Cubic Ag2SnH6 from first principles

Ag2SnH6 was derived from K2SiH6 (Fm-3m; itself a constructed crystal) by replacing Si by Sn, then replacing K by Ag.

Structure relaxed by r2SCAN in our DFT code. Also run on that structure: LDA+SOC (GPAW). Relaxed separately: PBEsol (our DFT code) and the machine-learned potential PET-OMat-S.

Computing times, on virtual CPUs of a shared Intel Xeon server
Method | k-points | One run
r2SCAN (our DFT code) | 7×7×7 | 42 s on 1 CPU
r2SCAN (VASP) | 7×7×7 | not given
PBEsol (our DFT code) | 7×7×7 | 20 s on 1 CPU
LDA+SOC (GPAW) | 7×7×7 | not given
MGGAC (VASP) | 7×7×7 | not given
r2SCAN+SOC (our DFT code) | 7×7×7 | 59 s on 1 CPU
HSE06 (VASP) | 6×6×6 | not given
PET-OMat-S | n/a | under 1 s on 1 CPU
One run is the wall time to compute the 9-atom cell from scratch, at fixed geometry with those k-points, plus any analysis of its bands, orbitals and charges, which differs between methods. HSE06 (VASP) takes its exact exchange from every second k-point along each axis.

A machine-learned potential finds that this structure, once disturbed, distorts and gains at least 389 meV per atom. The density of states is a broadened average over interpolated bands, and can be 20% or more from the value at the Fermi level itself.

{"space_group": "Fm-3m (No. 225)", "abc_angstrom": [7.348, 7.348, 7.348], "angles": [90, 90, 90], "sites": [["H", "24e", 0, 0, 0.257], ["Sn", "4a", 0, 0, 0], ["Ag", "8c", 0.25, 0.25, 0.25]]}

Property | r2SCAN | PBEsol | LDA+SOC | PET-OMat-S
Formation energy (eV/atom) | 0.762 | 0.745 | n/a | 0.710
Volume per atom (Å³) | 11.02 | 10.07 | n/a | 11.21
Density of states at E_F (states/eV per atom) | 0.04 | 0.19 | 0.23 | n/a
Highest phonon at Γ (cm⁻¹) | n/a | 1208 | n/a | 1361

It has no band gap in r2SCAN. It has none in HSE06 either.

At 0 K, PBEsol finds it unstable, with imaginary vibration at the zone centre (down to 1093i cm⁻¹). In r2SCAN it is unstable against its elements.